Relaxed structures from a DFT study of B at the coincidence interface of Rh(111) with N-terminated wurtzite AlN(000-1)

They can include metastable forms and reference structures, such as a clean host or a free molecule. Learned potentials proposed many of the starting structures, and made any amorphous part.

A slab (Al36BN36Rh84, net moment 7.1 μB), relaxed in r2SCAN with the first 30 atoms held:
157
Lattice="8.0621 4.6547 0 -8.0621 4.6547 0 0 0 36.51" pbc="T T F"
N -0.891 1.541 13.892
N -3.589 3.099 13.892
N 1.785 3.099 13.892
N -6.266 4.657 13.892
N -0.891 4.657 13.892
N 4.484 4.657 13.892
N -3.578 6.196 13.892
N 1.796 6.196 13.892
N -0.902 7.754 13.892
Al -2.676 1.566 14.522
Al 2.699 1.566 14.522
Al -0.02 3.099 14.522
Al 5.354 3.098 14.522
Al -2.675 4.632 14.522
Al 2.699 4.632 14.522
Al 0.012 6.221 14.522
Al 2.667 7.753 14.522
Al 0.012 9.287 14.522
Rh -0.451 0.773 16.915
Rh -4.474 3.101 16.915
Rh -1.79 3.099 16.866
Rh 0.9 3.101 16.915
Rh 3.584 3.099 16.866
Rh -5.821 5.422 16.915
Rh -3.138 5.429 16.915
Rh -0.447 5.422 16.915
Rh 2.237 5.428 16.915
Rh 4.928 5.422 16.915
Rh -1.787 7.756 16.915
Rh 0.897 7.754 16.866
N 0.001 3.099 6.497
N -2.686 7.754 6.497
N 2.688 7.754 6.497
N -2.686 4.651 6.666
N 2.688 4.651 6.665
N -5.374 6.202 6.665
N 0.001 6.202 6.665
N 5.376 6.202 6.665
N 0.001 9.305 6.665
Al -0.857 1.613 6.997
Al -3.657 3.099 6.997
Al 1.717 3.099 6.997
Al -6.232 4.586 6.997
Al -0.857 4.586 6.997
Al 4.518 4.586 6.997
Al -3.544 6.267 6.997
Al 1.83 6.267 6.997
Al -0.97 7.754 6.997
N -0.9 1.537 8.941
N -3.571 3.099 8.941
N 1.804 3.099 8.941
N -6.275 4.661 8.941
N -0.9 4.661 8.941
N 4.474 4.661 8.941
N -3.588 6.192 8.941
N 1.787 6.192 8.941
N -0.883 7.754 8.941
Al 0.001 3.099 9.47
Al -2.686 4.65 9.5
Al 2.689 4.65 9.5
Al -5.373 6.203 9.5
Al 0.001 6.203 9.5
Al 5.376 6.203 9.5
Al -2.687 7.754 9.47
Al 2.688 7.754 9.47
Al 0.001 9.305 9.5
N 0 3.099 11.398
N -2.685 4.649 11.414
N 2.689 4.649 11.414
N -5.373 6.203 11.414
N 0.002 6.204 11.414
N 5.377 6.204 11.414
N -2.688 7.754 11.398
N 2.687 7.754 11.398
N 0.002 9.304 11.414
Al -0.893 1.547 11.974
Al -3.586 3.099 11.974
Al 1.788 3.099 11.974
Al -6.267 4.651 11.974
Al -0.893 4.651 11.974
Al 4.482 4.651 11.974
Al -3.58 6.201 11.974
Al 1.795 6.202 11.974
Al -0.899 7.754 11.974
Rh -3.125 2.304 19.093
Rh -0.442 2.339 19.094
Rh 2.249 2.304 19.094
Rh -7.189 4.645 19.088
Rh -4.482 4.648 19.106
Rh -1.814 4.646 19.094
Rh 0.893 4.649 19.105
Rh 3.561 4.646 19.094
Rh 6.269 4.647 19.106
Rh -3.131 6.994 19.093
Rh -0.438 6.96 19.093
Rh 2.244 6.995 19.094
Rh -1.787 1.545 21.281
Rh 0.892 1.546 21.28
Rh -5.83 3.878 21.285
Rh -3.142 3.864 21.28
Rh -0.456 3.879 21.28
Rh 2.233 3.865 21.281
Rh 4.919 3.878 21.28
Rh -4.475 6.199 21.281
Rh -1.796 6.2 21.276
Rh 0.9 6.2 21.281
Rh 3.579 6.199 21.276
Rh -0.455 8.519 21.284
Rh -0.451 0.767 23.479
Rh -4.482 3.094 23.48
Rh -1.793 3.094 23.478
Rh 0.891 3.097 23.48
Rh 3.575 3.094 23.478
Rh -5.83 5.422 23.479
Rh -3.142 5.421 23.478
Rh -0.455 5.426 23.478
Rh 2.236 5.427 23.478
Rh 4.923 5.42 23.478
Rh -1.798 7.749 23.479
Rh 0.891 7.752 23.479
Rh -3.153 2.326 25.666
Rh -0.456 2.316 25.686
Rh 2.236 2.316 25.686
Rh -7.171 4.646 25.694
Rh -1.797 4.647 25.683
Rh 0.89 4.633 25.666
Rh 3.578 4.646 25.683
Rh -4.486 4.65 25.686
Rh 6.266 4.65 25.686
Rh -3.129 6.98 25.666
Rh -0.45 6.973 25.686
Rh 2.23 6.973 25.686
Rh -1.806 1.547 27.842
Rh -4.479 6.201 27.843
Rh 0.889 6.189 27.842
Rh 0.889 1.537 27.876
Rh -5.834 3.873 27.876
Rh -3.146 3.871 27.862
Rh -0.452 3.866 27.862
Rh 2.231 3.866 27.862
Rh 4.926 3.869 27.862
Rh -1.796 6.202 27.862
Rh 3.575 6.202 27.862
Rh -0.449 8.528 27.876
Rh -4.462 3.076 30.02
Rh -1.804 3.097 30.01
Rh 0.885 3.124 30.02
Rh 3.575 3.096 30.012
Rh -3.141 5.419 30.012
Rh -0.461 5.417 30.011
Rh 2.232 5.416 30.01
Rh 4.913 5.419 30.011
Rh -1.83 7.731 30.022
Rh -0.525 0.804 30.114
Rh -5.767 5.457 30.113
Rh 0.886 7.669 30.114
B -7.177 4.644 31.209

A slab (Al36BN36Rh84, net moment 11.2 μB), relaxed in r2SCAN with the first 30 atoms held:
157
Lattice="8.0621 4.6547 0 -8.0621 4.6547 0 0 0 36.51" pbc="T T F"
N -0.891 1.541 13.892
N -3.589 3.099 13.892
N 1.785 3.099 13.892
N -6.266 4.657 13.892
N -0.891 4.657 13.892
N 4.484 4.657 13.892
N -3.578 6.196 13.892
N 1.796 6.196 13.892
N -0.902 7.754 13.892
Al -2.676 1.566 14.522
Al 2.699 1.566 14.522
Al -0.02 3.099 14.522
Al 5.354 3.098 14.522
Al -2.675 4.632 14.522
Al 2.699 4.632 14.522
Al 0.012 6.221 14.522
Al 2.667 7.753 14.522
Al 0.012 9.287 14.522
Rh -0.451 0.773 16.915
Rh -4.474 3.101 16.915
Rh -1.79 3.099 16.866
Rh 0.9 3.101 16.915
Rh 3.584 3.099 16.866
Rh -5.821 5.422 16.915
Rh -3.138 5.429 16.915
Rh -0.447 5.422 16.915
Rh 2.237 5.428 16.915
Rh 4.928 5.422 16.915
Rh -1.787 7.756 16.915
Rh 0.897 7.754 16.866
N 0.001 3.099 6.498
N -2.686 7.753 6.498
N 2.688 7.754 6.498
N -2.686 4.651 6.666
N 2.688 4.65 6.666
N -5.374 6.202 6.666
N 0.001 6.202 6.665
N 5.376 6.202 6.666
N 0.001 9.305 6.666
Al -0.857 1.612 6.997
Al -3.657 3.099 6.997
Al 1.717 3.099 6.997
Al -6.232 4.585 6.997
Al -0.857 4.585 6.997
Al 4.517 4.586 6.997
Al -3.544 6.267 6.997
Al 1.83 6.267 6.997
Al -0.97 7.754 6.997
N -0.9 1.537 8.942
N -3.571 3.099 8.941
N 1.804 3.099 8.942
N -6.275 4.661 8.942
N -0.9 4.661 8.941
N 4.474 4.661 8.942
N -3.588 6.192 8.942
N 1.787 6.192 8.941
N -0.883 7.754 8.942
Al 0.001 3.099 9.47
Al -2.686 4.65 9.5
Al 2.689 4.65 9.5
Al -5.373 6.203 9.5
Al 0.001 6.203 9.5
Al 5.376 6.203 9.5
Al -2.687 7.754 9.47
Al 2.688 7.754 9.47
Al 0.001 9.305 9.5
N 0 3.099 11.398
N -2.685 4.649 11.414
N 2.689 4.649 11.415
N -5.373 6.203 11.415
N 0.002 6.204 11.414
N 5.377 6.203 11.414
N -2.688 7.754 11.398
N 2.687 7.754 11.398
N 0.002 9.304 11.414
Al -0.892 1.547 11.974
Al -3.586 3.099 11.974
Al 1.788 3.099 11.974
Al -6.267 4.651 11.974
Al -0.893 4.651 11.974
Al 4.482 4.651 11.974
Al -3.58 6.201 11.974
Al 1.795 6.202 11.974
Al -0.899 7.754 11.974
Rh -3.125 2.305 19.092
Rh -0.443 2.34 19.094
Rh 2.249 2.305 19.092
Rh -7.188 4.647 19.093
Rh -4.481 4.648 19.105
Rh -1.814 4.647 19.093
Rh 0.894 4.648 19.107
Rh 3.561 4.645 19.094
Rh 6.269 4.648 19.107
Rh -3.13 6.995 19.092
Rh -0.437 6.96 19.094
Rh 2.245 6.994 19.093
Rh -1.786 1.545 21.282
Rh 0.892 1.545 21.278
Rh -5.83 3.879 21.281
Rh -3.141 3.865 21.281
Rh -0.455 3.879 21.283
Rh 2.233 3.865 21.282
Rh 4.92 3.879 21.282
Rh -4.474 6.2 21.281
Rh -1.795 6.2 21.278
Rh 0.9 6.2 21.282
Rh 3.58 6.199 21.278
Rh -0.454 8.52 21.282
Rh -0.451 0.768 23.481
Rh -4.482 3.095 23.475
Rh -1.793 3.094 23.478
Rh 0.893 3.096 23.481
Rh 3.58 3.099 23.478
Rh -5.828 5.424 23.475
Rh -3.138 5.424 23.475
Rh -0.453 5.423 23.481
Rh 2.236 5.424 23.481
Rh 4.923 5.424 23.481
Rh 0.89 7.749 23.478
Rh -1.795 7.75 23.481
Rh -3.144 2.31 25.676
Rh -0.454 2.321 25.691
Rh 2.225 2.321 25.677
Rh -4.483 4.647 25.661
Rh 0.892 4.648 25.684
Rh 3.58 4.645 25.692
Rh 6.267 4.647 25.684
Rh -7.175 4.656 25.677
Rh -1.789 4.657 25.676
Rh -3.128 6.975 25.676
Rh -0.45 6.976 25.692
Rh 2.24 6.965 25.676
Rh -5.883 3.839 27.824
Rh -3.082 3.838 27.824
Rh -4.483 6.265 27.824
Rh -1.801 1.542 27.875
Rh 0.885 1.547 27.888
Rh -0.452 3.877 27.875
Rh 2.231 3.868 27.875
Rh 4.928 3.868 27.876
Rh -1.791 6.201 27.889
Rh 0.896 6.197 27.875
Rh 3.579 6.192 27.888
Rh -0.451 8.531 27.875
B -4.482 4.647 29.122
Rh -0.475 0.756 30.032
Rh -1.785 3.086 30.046
Rh 0.888 3.115 30.032
Rh 3.576 3.109 30.046
Rh -0.435 5.411 30.032
Rh 2.213 5.409 30.032
Rh 4.938 5.41 30.032
Rh 0.874 7.74 30.047
Rh -1.797 7.77 30.033
Rh -4.487 2.969 30.231
Rh -5.938 5.483 30.23
Rh -3.034 5.484 30.235

A slab (Al36N36Rh84, net moment 9.2 μB), relaxed in r2SCAN with the first 30 atoms held:
156
Lattice="8.0621 4.6547 0 -8.0621 4.6547 0 0 0 36.51" pbc="T T F"
N -0.891 1.541 13.892
N -3.589 3.099 13.892
N 1.785 3.099 13.892
N -6.266 4.657 13.892
N -0.891 4.657 13.892
N 4.484 4.657 13.892
N -3.578 6.196 13.892
N 1.796 6.196 13.892
N -0.902 7.754 13.892
Al -2.676 1.566 14.522
Al 2.699 1.566 14.522
Al -0.02 3.099 14.522
Al 5.354 3.098 14.522
Al -2.675 4.632 14.522
Al 2.699 4.632 14.522
Al 0.012 6.221 14.522
Al 2.667 7.753 14.522
Al 0.012 9.287 14.522
Rh -0.451 0.773 16.915
Rh -4.474 3.101 16.915
Rh -1.79 3.099 16.866
Rh 0.9 3.101 16.915
Rh 3.584 3.099 16.866
Rh -5.821 5.422 16.915
Rh -3.138 5.429 16.915
Rh -0.447 5.422 16.915
Rh 2.237 5.428 16.915
Rh 4.928 5.422 16.915
Rh -1.787 7.756 16.915
Rh 0.897 7.754 16.866
N 0.001 3.099 6.498
N -2.686 7.754 6.498
N 2.688 7.754 6.498
N -2.686 4.651 6.666
N 2.689 4.65 6.666
N -5.373 6.202 6.666
N 0.001 6.202 6.666
N 5.376 6.202 6.666
N 0.001 9.305 6.666
Al -0.857 1.612 6.997
Al -3.657 3.099 6.997
Al 1.717 3.099 6.997
Al -6.232 4.586 6.997
Al -0.857 4.586 6.997
Al 4.518 4.585 6.997
Al -3.544 6.267 6.997
Al 1.83 6.267 6.997
Al -0.969 7.754 6.998
N -0.9 1.537 8.942
N -3.571 3.099 8.941
N 1.804 3.099 8.942
N -6.275 4.661 8.942
N -0.9 4.661 8.942
N 4.474 4.661 8.942
N -3.588 6.192 8.942
N 1.787 6.192 8.942
N -0.884 7.754 8.942
Al 0.001 3.099 9.47
Al -2.686 4.65 9.5
Al 2.689 4.65 9.5
Al -5.373 6.203 9.5
Al 0.001 6.203 9.5
Al 5.376 6.203 9.5
Al -2.687 7.754 9.471
Al 2.688 7.754 9.47
Al 0.001 9.305 9.5
N 0 3.099 11.398
N -2.685 4.649 11.414
N 2.689 4.649 11.414
N -5.373 6.203 11.414
N 0.002 6.203 11.414
N 5.377 6.203 11.414
N -2.688 7.754 11.399
N 2.687 7.754 11.398
N 0.002 9.304 11.414
Al -0.893 1.547 11.974
Al -3.586 3.099 11.974
Al 1.788 3.099 11.974
Al -6.267 4.651 11.974
Al -0.892 4.651 11.974
Al 4.482 4.651 11.974
Al -3.58 6.201 11.974
Al 1.795 6.202 11.974
Al -0.899 7.754 11.974
Rh -3.124 2.305 19.093
Rh -0.442 2.34 19.093
Rh 2.25 2.305 19.093
Rh -7.188 4.647 19.093
Rh -4.48 4.649 19.105
Rh -1.813 4.647 19.093
Rh 0.894 4.649 19.105
Rh 3.562 4.646 19.093
Rh 6.269 4.649 19.105
Rh -3.129 6.995 19.093
Rh -0.437 6.96 19.093
Rh 2.245 6.995 19.093
Rh -1.786 1.545 21.281
Rh 0.893 1.546 21.276
Rh -5.83 3.879 21.281
Rh -3.141 3.865 21.281
Rh -0.455 3.879 21.281
Rh 2.234 3.865 21.281
Rh 4.92 3.879 21.281
Rh -4.474 6.2 21.281
Rh -1.795 6.2 21.276
Rh 0.901 6.2 21.28
Rh 3.58 6.2 21.276
Rh -0.454 8.52 21.281
Rh -0.451 0.77 23.477
Rh -4.482 3.096 23.478
Rh -1.795 3.096 23.478
Rh 0.893 3.096 23.478
Rh 3.58 3.096 23.478
Rh -5.827 5.424 23.477
Rh -3.138 5.425 23.477
Rh -0.452 5.424 23.477
Rh 2.236 5.424 23.477
Rh 4.922 5.424 23.477
Rh -1.794 7.751 23.478
Rh 0.893 7.751 23.478
Rh -3.139 2.321 25.682
Rh -0.451 2.32 25.682
Rh 2.236 2.321 25.682
Rh -7.169 4.648 25.683
Rh -4.482 4.648 25.682
Rh -1.794 4.648 25.683
Rh 0.893 4.648 25.682
Rh 3.581 4.648 25.683
Rh 6.267 4.648 25.682
Rh -3.138 6.975 25.682
Rh -0.451 6.976 25.682
Rh 2.236 6.975 25.682
Rh -1.795 1.545 27.862
Rh 0.893 1.545 27.862
Rh -5.826 3.872 27.862
Rh -3.138 3.873 27.862
Rh -0.451 3.872 27.862
Rh 2.236 3.873 27.862
Rh 4.924 3.872 27.862
Rh -4.483 6.2 27.862
Rh -1.795 6.2 27.862
Rh 0.892 6.2 27.862
Rh 3.58 6.2 27.862
Rh -0.451 8.527 27.862
Rh -0.454 0.767 30.015
Rh -4.485 3.095 30.015
Rh -1.798 3.095 30.015
Rh 0.89 3.095 30.015
Rh 3.577 3.095 30.015
Rh -5.829 5.422 30.014
Rh -3.141 5.422 30.015
Rh -0.454 5.422 30.014
Rh 2.234 5.422 30.015
Rh 4.921 5.422 30.014
Rh -1.798 7.749 30.015
Rh 0.89 7.749 30.015

A slab (Al36BN36Rh84, net moment 0.3 μB), relaxed in r2SCAN with the first 30 atoms held:
157
Lattice="8.0621 4.6547 0 -8.0621 4.6547 0 0 0 36.51" pbc="T T F"
N -0.891 1.541 13.892
N -3.589 3.099 13.892
N 1.785 3.099 13.892
N -6.266 4.657 13.892
N -0.891 4.657 13.892
N 4.484 4.657 13.892
N -3.578 6.196 13.892
N 1.796 6.196 13.892
N -0.902 7.754 13.892
Al -2.676 1.566 14.522
Al 2.699 1.566 14.522
Al -0.02 3.099 14.522
Al 5.354 3.098 14.522
Al -2.675 4.632 14.522
Al 2.699 4.632 14.522
Al 0.012 6.221 14.522
Al 2.667 7.753 14.522
Al 0.012 9.287 14.522
Rh -0.451 0.773 16.915
Rh -4.474 3.101 16.915
Rh -1.79 3.099 16.866
Rh 0.9 3.101 16.915
Rh 3.584 3.099 16.866
Rh -5.821 5.422 16.915
Rh -3.138 5.429 16.915
Rh -0.447 5.422 16.915
Rh 2.237 5.428 16.915
Rh 4.928 5.422 16.915
Rh -1.787 7.756 16.915
Rh 0.897 7.754 16.866
B 3.587 3.099 6.187
N 2.847 1.804 6.463
N -5.362 3.099 6.513
N 5.099 3.1 6.471
N 2.847 4.395 6.463
N -0.004 0.004 6.593
N -2.667 1.57 6.612
N -0.01 3.099 6.564
N -2.667 4.63 6.608
N -0.004 6.195 6.594
Al -3.581 3.101 6.938
Al -6.18 4.688 6.877
Al 1.883 6.165 6.877
Al -1.027 7.754 6.904
Al -0.91 1.618 7.001
Al -0.912 4.58 7
Al 1.647 3.099 7.134
Al -3.51 6.075 7.149
Al 4.551 4.777 7.151
N -6.264 4.691 8.845
N 1.798 6.162 8.845
N -0.923 7.754 8.845
N -0.891 1.539 8.963
N -3.579 3.099 8.954
N 1.79 3.099 9.01
N -0.89 4.659 8.963
N 4.483 4.656 9.018
N -3.579 6.197 9.017
Al -8.054 4.65 9.45
Al 0.008 6.203 9.45
Al 2.682 7.754 9.393
Al -2.678 1.569 9.509
Al -0.013 3.099 9.506
Al -2.677 4.63 9.508
Al 2.683 4.651 9.527
Al -5.378 6.202 9.527
Al -2.688 7.754 9.532
N -2.683 1.553 11.428
N -0.005 3.099 11.425
N -2.683 4.645 11.427
N 2.685 4.656 11.43
N -5.377 6.196 11.43
N 0.006 6.215 11.382
N -2.678 7.754 11.43
N 2.674 7.754 11.361
N 0.006 9.293 11.382
Al -0.891 1.54 11.968
Al -3.596 3.099 11.96
Al 1.784 3.099 11.978
Al -6.27 4.641 11.97
Al -0.891 4.658 11.968
Al 4.484 4.659 11.977
Al -3.578 6.193 11.977
Al 1.792 6.212 11.97
Al -0.888 7.754 11.979
Rh -3.124 2.305 19.093
Rh -0.442 2.341 19.093
Rh 2.25 2.305 19.093
Rh -7.188 4.647 19.093
Rh -4.48 4.649 19.105
Rh -1.813 4.647 19.093
Rh 0.894 4.649 19.105
Rh 3.562 4.646 19.093
Rh 6.269 4.649 19.105
Rh -3.129 6.995 19.093
Rh -0.437 6.96 19.092
Rh 2.245 6.995 19.092
Rh -1.786 1.546 21.281
Rh 0.893 1.546 21.276
Rh -5.83 3.879 21.281
Rh -3.141 3.865 21.281
Rh -0.455 3.879 21.281
Rh 2.234 3.865 21.281
Rh 4.92 3.879 21.281
Rh -4.474 6.2 21.281
Rh -1.795 6.2 21.276
Rh 0.901 6.2 21.28
Rh 3.58 6.2 21.276
Rh -0.454 8.52 21.28
Rh -0.451 0.77 23.478
Rh -4.482 3.096 23.478
Rh -1.795 3.096 23.478
Rh 0.893 3.096 23.478
Rh 3.58 3.096 23.478
Rh -5.827 5.424 23.477
Rh -3.138 5.425 23.478
Rh -0.452 5.424 23.477
Rh 2.236 5.425 23.477
Rh 4.922 5.424 23.477
Rh -1.794 7.751 23.478
Rh 0.893 7.751 23.478
Rh -3.139 2.321 25.682
Rh -0.451 2.32 25.682
Rh 2.236 2.321 25.682
Rh -7.169 4.648 25.683
Rh -4.482 4.648 25.683
Rh -1.794 4.648 25.683
Rh 0.893 4.648 25.683
Rh 3.581 4.648 25.683
Rh 6.267 4.648 25.683
Rh -3.138 6.975 25.682
Rh -0.451 6.976 25.682
Rh 2.236 6.975 25.682
Rh -1.795 1.545 27.862
Rh 0.893 1.545 27.862
Rh -5.826 3.872 27.862
Rh -3.138 3.873 27.862
Rh -0.451 3.872 27.862
Rh 2.236 3.873 27.862
Rh 4.924 3.872 27.862
Rh -4.483 6.2 27.862
Rh -1.795 6.199 27.862
Rh 0.892 6.2 27.862
Rh 3.58 6.2 27.862
Rh -0.451 8.527 27.862
Rh -0.454 0.767 30.015
Rh -4.485 3.095 30.015
Rh -1.798 3.095 30.015
Rh 0.89 3.095 30.015
Rh 3.577 3.095 30.015
Rh -5.829 5.422 30.015
Rh -3.141 5.422 30.015
Rh -0.454 5.422 30.015
Rh 2.234 5.422 30.015
Rh 4.921 5.422 30.015
Rh -1.798 7.75 30.015
Rh 0.89 7.749 30.015
